Relaxed structures: In0.25Al0.6875Ga0.0625As/Al0.0625Ga0.9375As0.625P0.375 on GaAs(001)

Each layer is strained to the substrate's lattice, and an alloy is one quasirandom cell.

A superlattice of the two layers (Al18As37Ga23In7P11), relaxed in r2SCAN:
96
Lattice="7.9917 0 0 0 7.9917 0 0 0 34.1328" pbc="T T T"
In 7.976 4.013 0.729
Al 4.005 7.935 0.714
In 7.975 7.974 0.721
Al 4.005 4.054 0.753
As 2.086 4.104 2.232
As 2.102 7.881 2.195
As 5.899 4.003 2.307
As 5.88 7.985 2.27
In 2.046 1.982 3.707
Al 5.942 1.982 3.701
Al 2.037 6.01 3.725
Al 5.955 6.01 3.715
As 7.892 1.899 5.149
As 0 6.094 5.08
As 3.997 5.995 5.202
As 4.097 2 5.285
Al 4.01 4.012 6.648
In 7.977 4.012 6.649
Al 4.011 7.977 6.647
Al 7.978 7.978 6.643
As 2.013 7.987 8.064
As 5.982 7.979 8.084
As 2.108 4.001 8.155
As 5.881 4.003 8.178
Ga 2.053 1.979 9.536
Al 5.947 1.975 9.529
Al 2.055 6.015 9.54
Al 5.949 6.013 9.532
As 7.988 1.994 10.848
As 7.985 5.998 10.824
As 4.018 6.014 11.035
As 4.01 1.978 11.053
Al 4.019 4.008 12.463
In 7.962 4.009 12.466
Al 4.019 7.98 12.496
In 7.961 7.979 12.477
As 2.096 4.092 13.93
As 2.089 7.894 13.948
As 5.888 3.991 14.049
As 5.894 0.006 14.066
In 2.022 2.002 15.446
Al 2.032 5.987 15.437
Al 5.963 2.004 15.487
Al 5.957 5.989 15.471
As 0.016 5.993 16.833
As 3.977 5.992 16.922
As 4.07 1.999 17.014
As 7.911 2.003 16.952
Ga 0.033 4.031 18.315
Al 0.036 7.961 18.308
Ga 3.956 4.015 18.373
Ga 3.959 7.972 18.373
P 1.978 4.006 19.693
As 6.008 4.025 19.718
P 1.978 7.979 19.691
As 6.014 7.961 19.712
Ga 1.95 1.997 21.008
Ga 1.989 5.993 21.047
Ga 6.042 1.995 21.076
Ga 5.999 5.995 21.145
P 0.015 1.998 22.4
As 3.982 1.999 22.409
P 0.019 5.993 22.413
P 3.975 5.993 22.407
Ga 0.009 -0.001 23.72
Ga 0.009 3.996 23.72
Ga 3.987 4.049 23.77
Ga 3.987 7.939 23.77
As 1.981 4.01 25.157
As 6.011 4.011 25.156
As 1.98 7.978 25.158
As 6.012 7.977 25.157
Ga 1.991 1.999 26.534
Ga 6.002 1.999 26.555
Ga 1.942 5.993 26.581
Ga 6.053 5.993 26.602
As 3.98 1.997 27.94
As 3.982 5.995 27.942
As 0.017 1.996 27.972
P 0.018 5.996 27.973
Ga 3.945 0 29.35
Ga 0.051 4.046 29.337
Ga 3.945 3.996 29.345
Al 0.051 7.943 29.344
P 2.005 4.008 30.71
As 5.986 4.003 30.693
P 2.006 7.978 30.717
As 5.986 7.983 30.696
Ga 1.983 2.001 32.024
Ga 6.011 2 32.086
Ga 2.032 5.989 32.066
Ga 5.957 5.99 32.104
P 0.014 2 33.344
P 7.989 5.991 33.31
As 3.982 2.008 33.497
P 3.999 5.984 33.475
